Relaxed structures from a DFT study of atomic H adsorbed on Rh(111) precovered with 4.0 CH per nm²

They can include metastable forms and reference structures, such as a clean host or a free molecule. Learned potentials proposed many of the starting structures, and made any amorphous part.

A slab (C4H5Rh64), relaxed in rev-vdW-DF2 with the first 32 atoms held:
73
Lattice="10.7803 0 0 -5.3901 9.336 0 0 0 22.5" pbc="T T F"
Rh 0 1.556 6
Rh 2.695 1.556 6
Rh 5.39 1.556 6
Rh 8.085 1.556 6
Rh -1.347 3.89 6
Rh 1.347 3.89 6
Rh 4.043 3.89 6
Rh 6.738 3.89 6
Rh -2.695 6.224 6
Rh 0 6.224 6
Rh 2.695 6.224 6
Rh 5.39 6.224 6
Rh -4.043 8.558 6
Rh -1.348 8.558 6
Rh 1.348 8.558 6
Rh 4.043 8.558 6
Rh 1.347 0.778 8.2
Rh 4.043 0.778 8.2
Rh 6.738 0.778 8.2
Rh 9.433 0.778 8.2
Rh 0 3.112 8.2
Rh 2.695 3.112 8.2
Rh 5.39 3.112 8.2
Rh 8.085 3.112 8.2
Rh -1.347 5.446 8.2
Rh 1.347 5.446 8.2
Rh 4.043 5.446 8.2
Rh 6.738 5.446 8.2
Rh -2.695 7.78 8.2
Rh 0 7.78 8.2
Rh 2.695 7.78 8.2
Rh 5.39 7.78 8.2
Rh 2.692 0.018 10.378
Rh 8.083 0.015 10.38
Rh 10.773 -0.001 10.357
Rh -1.345 2.33 10.362
Rh 1.346 2.328 10.364
Rh 4.048 2.33 10.365
Rh 6.739 2.327 10.359
Rh -2.698 4.687 10.374
Rh -0.003 4.672 10.353
Rh 2.693 4.694 10.379
Rh 5.386 4.672 10.352
Rh -1.344 6.998 10.361
Rh 1.348 6.998 10.371
Rh 4.045 7 10.371
Rh 6.737 6.997 10.36
Rh 0.001 9.335 10.357
Rh 2.688 1.6 12.535
Rh 8.076 1.615 12.532
Rh -2.703 6.273 12.533
Rh -0.004 1.568 12.618
Rh 5.382 1.567 12.618
Rh -1.386 3.866 12.622
Rh 1.37 3.865 12.617
Rh 4.005 3.868 12.618
Rh 6.759 3.864 12.622
Rh -0.019 6.23 12.614
Rh 2.688 6.247 12.553
Rh 5.398 6.229 12.614
Rh -4.022 8.534 12.625
Rh -1.383 8.54 12.625
Rh 1.339 8.552 12.647
Rh 4.034 8.553 12.643
H 2.682 7.793 13.646
C 0.023 0.012 13.813
C 5.352 0.013 13.817
C -0.006 4.657 13.787
C 5.383 4.657 13.788
H 0.049 0.033 14.915
H 5.322 0.036 14.919
H -0.003 4.663 14.89
H 5.376 4.663 14.892

A slab (C4H5Rh64), relaxed in rev-vdW-DF2 with the first 32 atoms held:
73
Lattice="10.7803 0 0 -5.3901 9.336 0 0 0 22.5" pbc="T T F"
Rh 0 1.556 6
Rh 2.695 1.556 6
Rh 5.39 1.556 6
Rh 8.085 1.556 6
Rh -1.347 3.89 6
Rh 1.347 3.89 6
Rh 4.043 3.89 6
Rh 6.738 3.89 6
Rh -2.695 6.224 6
Rh 0 6.224 6
Rh 2.695 6.224 6
Rh 5.39 6.224 6
Rh -4.043 8.558 6
Rh -1.348 8.558 6
Rh 1.348 8.558 6
Rh 4.043 8.558 6
Rh 1.347 0.778 8.2
Rh 4.043 0.778 8.2
Rh 6.738 0.778 8.2
Rh 9.433 0.778 8.2
Rh 0 3.112 8.2
Rh 2.695 3.112 8.2
Rh 5.39 3.112 8.2
Rh 8.085 3.112 8.2
Rh -1.347 5.446 8.2
Rh 1.347 5.446 8.2
Rh 4.043 5.446 8.2
Rh 6.738 5.446 8.2
Rh -2.695 7.78 8.2
Rh 0 7.78 8.2
Rh 2.695 7.78 8.2
Rh 5.39 7.78 8.2
Rh -1.353 7.002 10.35
Rh 8.089 0.004 10.372
Rh 10.775 0.001 10.357
Rh 4.049 2.333 10.359
Rh 9.425 2.339 10.351
Rh 1.345 2.354 10.373
Rh 6.729 2.352 10.367
Rh -2.692 4.668 10.37
Rh -0.001 4.661 10.367
Rh 2.706 4.662 10.376
Rh 5.396 4.664 10.356
Rh -4.036 7.002 10.373
Rh 1.341 7.009 10.369
Rh 4.035 6.996 10.367
Rh -2.693 9.334 10.367
Rh -0.002 9.329 10.366
Rh 1.349 3.927 12.534
Rh -4.086 8.591 12.538
Rh 0.022 1.535 12.612
Rh 2.651 1.528 12.623
Rh 5.402 1.515 12.618
Rh 8.047 1.554 12.625
Rh -1.352 3.9 12.621
Rh 6.749 3.912 12.608
Rh -2.71 6.221 12.619
Rh 0.028 6.194 12.621
Rh 2.656 6.218 12.561
Rh 5.394 6.28 12.624
Rh 4.061 8.543 12.558
Rh -1.353 8.574 12.608
Rh 1.352 8.603 12.567
Rh 4.026 3.898 12.695
H 2.703 7.785 13.549
C 4.021 2.243 13.822
C 9.437 2.323 13.792
C 5.451 4.742 13.822
C -1.335 7.001 13.783
H 4.051 2.19 14.923
H 9.434 2.327 14.895
H 5.514 4.744 14.923
H -1.332 7.003 14.886

A slab (C4H5Rh64), relaxed in rev-vdW-DF2 with the first 32 atoms held:
73
Lattice="10.7803 0 0 -5.3901 9.336 0 0 0 22.5" pbc="T T F"
Rh 0 1.556 6
Rh 2.695 1.556 6
Rh 5.39 1.556 6
Rh 8.085 1.556 6
Rh -1.347 3.89 6
Rh 1.347 3.89 6
Rh 4.043 3.89 6
Rh 6.738 3.89 6
Rh -2.695 6.224 6
Rh 0 6.224 6
Rh 2.695 6.224 6
Rh 5.39 6.224 6
Rh -4.043 8.558 6
Rh -1.348 8.558 6
Rh 1.348 8.558 6
Rh 4.043 8.558 6
Rh 1.347 0.778 8.2
Rh 4.043 0.778 8.2
Rh 6.738 0.778 8.2
Rh 9.433 0.778 8.2
Rh 0 3.112 8.2
Rh 2.695 3.112 8.2
Rh 5.39 3.112 8.2
Rh 8.085 3.112 8.2
Rh -1.347 5.446 8.2
Rh 1.347 5.446 8.2
Rh 4.043 5.446 8.2
Rh 6.738 5.446 8.2
Rh -2.695 7.78 8.2
Rh 0 7.78 8.2
Rh 2.695 7.78 8.2
Rh 5.39 7.78 8.2
Rh 5.392 0.009 10.349
Rh 1.346 2.337 10.349
Rh 0.007 4.666 10.35
Rh 5.377 4.668 10.349
Rh 0.002 0 10.371
Rh 2.692 0.015 10.367
Rh -1.349 2.341 10.37
Rh 4.045 2.335 10.368
Rh 6.739 2.327 10.384
Rh 2.706 4.666 10.383
Rh 8.082 4.663 10.37
Rh -1.34 7.002 10.362
Rh 1.347 7.002 10.367
Rh 4.032 6.997 10.372
Rh 6.74 6.994 10.361
Rh 2.69 9.335 10.361
Rh -0.034 6.178 12.53
Rh -2.68 6.292 12.532
Rh -4.062 8.524 12.53
Rh -0.02 1.53 12.621
Rh 2.689 1.571 12.606
Rh 5.347 1.553 12.621
Rh 8.101 1.588 12.646
Rh -1.393 3.933 12.642
Rh 1.326 3.944 12.614
Rh 4.041 3.897 12.619
Rh 2.643 6.23 12.564
Rh 5.39 6.266 12.623
Rh -1.401 8.546 12.618
Rh 1.345 8.567 12.63
Rh 4.047 8.595 12.569
Rh 6.734 3.893 12.705
H 2.697 7.793 13.592
C 1.327 2.357 13.783
C 5.333 4.732 13.844
C -0.044 9.323 13.807
C 8.121 3.11 13.898
H 5.317 0.005 14.91
H 1.33 2.359 14.887
H 5.268 4.771 14.944
H 8.172 3.08 14.998

A slab (C4H5Rh64), relaxed in rev-vdW-DF2 with the first 32 atoms held:
73
Lattice="10.7803 0 0 -5.3901 9.336 0 0 0 22.5" pbc="T T F"
Rh 0 1.556 6
Rh 2.695 1.556 6
Rh 5.39 1.556 6
Rh 8.085 1.556 6
Rh -1.347 3.89 6
Rh 1.347 3.89 6
Rh 4.043 3.89 6
Rh 6.738 3.89 6
Rh -2.695 6.224 6
Rh 0 6.224 6
Rh 2.695 6.224 6
Rh 5.39 6.224 6
Rh -4.043 8.558 6
Rh -1.348 8.558 6
Rh 1.348 8.558 6
Rh 4.043 8.558 6
Rh 1.347 0.778 8.2
Rh 4.043 0.778 8.2
Rh 6.738 0.778 8.2
Rh 9.433 0.778 8.2
Rh 0 3.112 8.2
Rh 2.695 3.112 8.2
Rh 5.39 3.112 8.2
Rh 8.085 3.112 8.2
Rh -1.347 5.446 8.2
Rh 1.347 5.446 8.2
Rh 4.043 5.446 8.2
Rh 6.738 5.446 8.2
Rh -2.695 7.78 8.2
Rh 0 7.78 8.2
Rh 2.695 7.78 8.2
Rh 5.39 7.78 8.2
Rh 8.078 0.004 10.368
Rh 1.348 2.337 10.355
Rh 4.049 2.349 10.371
Rh 6.727 2.337 10.355
Rh -1.351 2.351 10.362
Rh -0.018 4.661 10.37
Rh 2.704 4.663 10.365
Rh 5.386 4.665 10.352
Rh 8.086 4.66 10.383
Rh -4.035 6.999 10.362
Rh -1.356 7.004 10.353
Rh 1.343 7.005 10.363
Rh 4.035 6.995 10.376
Rh -5.38 9.334 10.358
Rh -2.708 9.332 10.37
Rh 0.013 9.328 10.373
Rh -1.364 3.891 12.519
Rh -4.083 8.547 12.523
Rh 1.346 8.561 12.544
Rh -0.038 1.538 12.616
Rh 2.717 1.548 12.621
Rh 5.36 1.52 12.615
Rh 8.115 1.543 12.623
Rh 1.341 3.933 12.621
Rh 4.009 3.908 12.609
Rh -2.716 6.225 12.615
Rh 0.018 6.21 12.621
Rh 2.647 6.214 12.563
Rh 5.392 6.276 12.621
Rh -1.361 8.604 12.616
Rh 4.065 8.585 12.572
Rh 6.734 3.895 12.708
H 2.699 7.793 13.541
C 6.745 2.232 13.83
C 1.33 2.342 13.785
C 5.305 4.745 13.824
C -1.349 7.012 13.788
H 6.714 2.176 14.93
H 1.325 2.348 14.888
H 5.234 4.75 14.925
H -1.351 7.01 14.891

A slab (C4H5Rh64), relaxed in rev-vdW-DF2 with the first 32 atoms held:
73
Lattice="10.7803 0 0 -5.3901 9.336 0 0 0 22.5" pbc="T T F"
Rh 0 1.556 6
Rh 2.695 1.556 6
Rh 5.39 1.556 6
Rh 8.085 1.556 6
Rh -1.347 3.89 6
Rh 1.347 3.89 6
Rh 4.043 3.89 6
Rh 6.738 3.89 6
Rh -2.695 6.224 6
Rh 0 6.224 6
Rh 2.695 6.224 6
Rh 5.39 6.224 6
Rh -4.043 8.558 6
Rh -1.348 8.558 6
Rh 1.348 8.558 6
Rh 4.043 8.558 6
Rh 1.347 0.778 8.2
Rh 4.043 0.778 8.2
Rh 6.738 0.778 8.2
Rh 9.433 0.778 8.2
Rh 0 3.112 8.2
Rh 2.695 3.112 8.2
Rh 5.39 3.112 8.2
Rh 8.085 3.112 8.2
Rh -1.347 5.446 8.2
Rh 1.347 5.446 8.2
Rh 4.043 5.446 8.2
Rh 6.738 5.446 8.2
Rh -2.695 7.78 8.2
Rh 0 7.78 8.2
Rh 2.695 7.78 8.2
Rh 5.39 7.78 8.2
Rh -0.004 0.015 10.383
Rh 2.689 0.001 10.353
Rh 5.386 0.019 10.377
Rh 8.083 0.001 10.353
Rh 1.352 2.329 10.364
Rh 4.041 2.33 10.362
Rh 6.742 2.332 10.363
Rh 9.432 2.326 10.362
Rh -0.004 4.688 10.374
Rh 2.69 4.671 10.352
Rh 5.387 4.696 10.377
Rh 8.081 4.671 10.352
Rh -4.04 7.004 10.369
Rh -1.349 6.995 10.359
Rh 1.351 6.998 10.36
Rh 4.043 7.002 10.367
Rh 5.382 1.604 12.534
Rh -0.009 6.272 12.532
Rh 5.382 6.262 12.524
Rh -0.008 1.618 12.556
Rh 2.701 1.576 12.612
Rh 8.067 1.577 12.614
Rh -1.325 3.867 12.62
Rh 1.308 3.87 12.621
Rh 4.065 3.869 12.621
Rh 6.698 3.872 12.621
Rh -2.698 6.233 12.614
Rh 2.687 6.234 12.613
Rh -1.325 8.533 12.62
Rh 1.309 8.538 12.62
Rh -4.048 8.541 12.667
Rh 4.031 8.539 12.667
H 5.383 9.277 13.614
C 2.743 0.021 13.812
C 8.023 0.02 13.811
C 2.688 4.66 13.787
C 8.078 4.658 13.789
H 2.763 0.061 14.914
H 8.004 0.06 14.913
H 2.687 4.662 14.89
H 8.077 4.658 14.892
